Relaxed structures: I4/mmm BaO2(110) on P-3m1 SrMg2N2(10-11)

4 cells of BaO2(110) on 3 of SrMg2N2(10-11), with [3-31] along [1-10-1]; the film is strained by +2.6% and +1.8% in the plane and −0.9% along its normal. The learned potential PET-MAD placed the film on the substrate, for up to three pairs of terminations. DFT then relaxed up to 6 Å on each side of the interface, with the rest of the substrate held and the rest of the film rigid, and the same atoms of each slab alone.

The interface (28 Ba, 42 Mg, 42 N, 56 O and 21 Sr atoms), relaxed in r2SCAN+rVV10:
189
Lattice="-5.404 -7.0607 0 5.404 -7.0607 0 0 0 50.4" pbc="T T F"
Mg -0.004 -11.346 6.991
Mg -1.805 -4.285 6.991
Mg 1.798 -4.285 6.991
N -1.804 -10.405 7.498
N 1.799 -10.405 7.498
Sr -3.6 -8.206 7.453
Sr 0.003 -8.206 7.453
Sr 3.605 -8.206 7.453
N -0.002 -3.344 7.498
N -0.002 -13.306 7.902
N -1.803 -6.245 7.902
N 1.799 -6.245 7.902
Mg -3.606 -5.318 8.582
Mg -0.003 -5.318 8.582
Mg 3.599 -5.318 8.582
Mg -1.802 -9.897 9.577
Mg 1.8 -9.897 9.577
Mg -0.001 -2.837 9.577
N -3.603 -8.95 10.268
N -0.001 -8.95 10.268
N 3.602 -8.95 10.268
Sr 0 -13.992 10.458
Sr -1.802 -6.932 10.458
Sr 1.801 -6.932 10.458
N -3.603 -4.833 10.637
N 0 -4.833 10.637
N 3.602 -4.833 10.637
Mg -0.001 -10.938 11.275
Mg -1.802 -3.877 11.275
Mg 1.8 -3.877 11.275
Mg -3.603 -8.533 12.409
Mg 0 -8.533 12.409
Mg 3.603 -8.533 12.409
N -1.801 -7.57 13.094
N 1.801 -7.57 13.094
N 0 -0.509 13.094
Sr -3.603 -5.515 13.241
Sr 0 -5.515 13.241
Sr 3.603 -5.515 13.241
N 0 -10.52 13.388
N -1.801 -3.459 13.388
N 1.801 -3.459 13.388
Mg -1.801 -9.557 14.073
Mg 1.801 -9.557 14.073
Mg 0 -2.497 14.073
Mg -1.801 -7.154 15.208
Mg 1.801 -7.154 15.208
Mg 0 -0.094 15.208
N -3.603 -6.191 15.893
N 0 -6.191 15.893
N 3.603 -6.191 15.893
Sr 0 -11.197 16.04
Sr -1.801 -4.136 16.04
Sr 1.801 -4.136 16.04
N -1.801 -9.142 16.187
N 1.801 -9.142 16.187
N 0 -2.081 16.187
Mg -3.603 -8.178 16.872
Mg 0 -8.178 16.872
Mg 3.603 -8.178 16.872
Mg -3.603 -5.776 18.007
Mg 0 -5.776 18.007
Mg 3.603 -5.776 18.007
N 0 -11.873 18.692
N -1.801 -4.812 18.692
N 1.801 -4.812 18.692
Sr -1.801 -9.818 18.839
Sr 1.801 -9.818 18.839
Sr 0 -2.757 18.839
N -3.603 -7.763 18.986
N 0 -7.763 18.986
N 3.603 -7.763 18.986
Mg 0 -13.861 19.671
Mg -1.801 -6.8 19.671
Mg 1.801 -6.8 19.671
Mg 0.013 -11.463 20.813
Mg -1.83 -4.39 20.806
Mg 1.821 -4.39 20.813
N -0.022 -3.446 21.403
N -1.763 -10.495 21.466
N 1.783 -10.502 21.52
Sr -3.596 -8.415 21.625
Sr 0.014 -8.402 21.614
Sr 3.577 -8.407 21.625
N 0.032 -13.467 21.8
N -1.806 -6.399 21.835
N 1.787 -6.391 21.806
Mg -0.018 -5.427 22.444
Mg 3.647 -5.492 22.492
Mg -3.611 -5.436 22.532
Mg -0.092 -2.978 23.433
Mg -1.712 -9.968 23.519
Mg 1.744 -10.059 23.62
N -3.612 -9.201 24.089
N 3.582 -9.01 24.161
N -0.025 -9.139 24.416
N 3.59 -5.141 24.532
N -0.073 -4.85 24.506
Sr 1.779 -7.166 24.599
Sr -1.75 -6.933 24.613
Mg 1.83 -4.16 24.631
Sr 0.124 -0.244 24.636
N -3.563 -4.948 24.731
Mg -0.107 -11.275 25.221
Mg -1.778 -3.743 25.262
O -0.374 -11.58 27.33
O -1.752 -3.185 27.322
Ba -0.386 -8.854 27.443
O -4.645 -7.766 27.415
O 0.995 -6.461 27.418
O -3.181 -8.049 27.515
O -0.464 -6.188 27.547
Ba 0.915 -3.495 27.484
O 2.396 -9.484 27.585
Ba 3.581 -6.949 27.576
Ba -3.243 -5.382 27.606
O -1.771 -11.241 27.712
O 0.322 -9.023 30.134
O 4.368 -7.25 30.118
Ba 0.268 -6.209 30.128
O 1.659 -3.733 30.138
O 0.224 -3.344 30.125
Ba -1.055 -11.447 30.212
Ba 2.993 -9.747 30.15
O -1.118 -8.653 30.188
Ba -3.781 -7.981 30.16
O 2.93 -6.877 30.18
O -2.407 -5.503 30.212
O -3.843 -5.123 30.222
O -0.35 -11.698 32.827
O -1.789 -11.285 32.825
O 2.264 -9.52 32.825
Ba -0.394 -8.843 32.825
O -3.052 -8.167 32.827
O -4.491 -7.755 32.825
Ba 3.659 -7.078 32.825
O 1.001 -6.402 32.827
O -0.438 -5.989 32.825
Ba -3.096 -5.313 32.825
Ba 0.957 -3.548 32.825
O -1.701 -2.872 32.827
Ba -1.07 -11.491 35.482
Ba 2.983 -9.726 35.482
O 0.325 -9.05 35.484
O -1.114 -8.637 35.482
Ba -3.772 -7.961 35.482
O 4.378 -7.285 35.484
O 2.939 -6.872 35.482
Ba 0.281 -6.196 35.482
O -2.377 -5.52 35.484
O -3.816 -5.107 35.482
O 1.676 -3.754 35.484
O 0.237 -3.342 35.482
O -0.35 -11.698 38.142
O -1.789 -11.285 38.14
O 2.264 -9.52 38.14
Ba -0.394 -8.843 38.139
O -3.052 -8.167 38.142
O -4.491 -7.755 38.14
Ba 3.659 -7.078 38.139
O 1.001 -6.402 38.142
O -0.438 -5.989 38.14
Ba -3.096 -5.313 38.139
Ba 0.957 -3.548 38.139
O -1.701 -2.872 38.142
Ba -1.071 -11.495 40.8
Ba 2.982 -9.73 40.8
O 0.327 -9.028 40.837
O -1.116 -8.657 40.829
Ba -3.772 -7.965 40.8
O 4.38 -7.263 40.837
O 2.937 -6.892 40.829
Ba 0.28 -6.199 40.8
O -2.375 -5.498 40.837
O -3.818 -5.127 40.829
O 1.678 -3.733 40.837
O 0.235 -3.361 40.829
O -0.349 -11.68 43.401
O -1.789 -11.31 43.392
O 2.264 -9.545 43.392
Ba -0.399 -8.848 43.408
O -3.051 -8.149 43.401
O -4.491 -7.779 43.392
Ba 3.654 -7.082 43.408
O 1.002 -6.384 43.401
O -0.438 -6.014 43.392
Ba -3.101 -5.317 43.408
Ba 0.952 -3.552 43.408
O -1.7 -2.854 43.401

The strained slab of I4/mmm BaO2(110) alone (28 Ba and 56 O atoms), relaxed in r2SCAN+rVV10:
84
Lattice="-5.404 -7.0607 0 5.404 -7.0607 0 0 0 30.24" pbc="T T F"
O -0.351 -11.681 7.203
O -1.796 -11.309 7.208
O 2.257 -9.544 7.208
Ba -0.401 -8.847 7.207
O -3.054 -8.151 7.203
O -4.498 -7.779 7.208
Ba 3.652 -7.082 7.207
O 1 -6.386 7.203
O -0.445 -6.013 7.208
Ba -3.103 -5.316 7.207
Ba 0.95 -3.551 7.207
O -1.702 -2.855 7.203
Ba -1.073 -11.495 9.797
Ba 2.981 -9.73 9.797
O 0.322 -9.032 9.788
O -1.117 -8.66 9.791
Ba -3.775 -7.965 9.797
O 4.375 -7.266 9.788
O 2.936 -6.894 9.791
Ba 0.279 -6.199 9.797
O -2.38 -5.501 9.788
O -3.819 -5.129 9.791
O 1.673 -3.736 9.788
O 0.234 -3.364 9.791
O -0.354 -11.7 12.464
O -1.793 -11.287 12.462
O 2.26 -9.522 12.462
Ba -0.398 -8.845 12.462
O -3.056 -8.169 12.464
O -4.495 -7.756 12.462
Ba 3.655 -7.08 12.462
O 0.997 -6.404 12.464
O -0.442 -5.991 12.462
Ba -3.1 -5.315 12.462
Ba 0.953 -3.55 12.462
O -1.705 -2.874 12.464
Ba -1.074 -11.493 15.119
Ba 2.979 -9.728 15.119
O 0.321 -9.052 15.121
O -1.117 -8.639 15.119
Ba -3.776 -7.963 15.119
O 4.374 -7.287 15.121
O 2.935 -6.874 15.119
Ba 0.277 -6.197 15.119
O -2.381 -5.521 15.121
O -3.819 -5.109 15.119
O 1.672 -3.756 15.121
O 0.234 -3.344 15.119
O -0.354 -11.7 17.779
O -1.793 -11.287 17.777
O 2.26 -9.522 17.777
Ba -0.398 -8.845 17.776
O -3.056 -8.169 17.779
O -4.495 -7.756 17.777
Ba 3.655 -7.08 17.776
O 0.997 -6.404 17.779
O -0.442 -5.991 17.777
Ba -3.1 -5.315 17.776
Ba 0.953 -3.55 17.776
O -1.705 -2.874 17.779
Ba -1.075 -11.497 20.437
Ba 2.978 -9.732 20.437
Ba -3.776 -7.966 20.437
Ba 0.276 -6.201 20.437
O 0.323 -9.03 20.474
O -1.12 -8.659 20.466
O 4.376 -7.265 20.474
O 2.933 -6.894 20.466
O -2.379 -5.5 20.474
O -3.822 -5.128 20.466
O 1.674 -3.735 20.474
O 0.231 -3.363 20.466
O -0.353 -11.681 23.038
O -1.793 -11.312 23.029
O 2.26 -9.546 23.029
Ba -0.403 -8.849 23.045
O -3.055 -8.151 23.038
O -4.495 -7.781 23.029
Ba 3.65 -7.084 23.045
O 0.998 -6.386 23.038
O -0.442 -6.016 23.029
Ba -3.105 -5.319 23.045
Ba 0.948 -3.554 23.045
O -1.704 -2.856 23.038
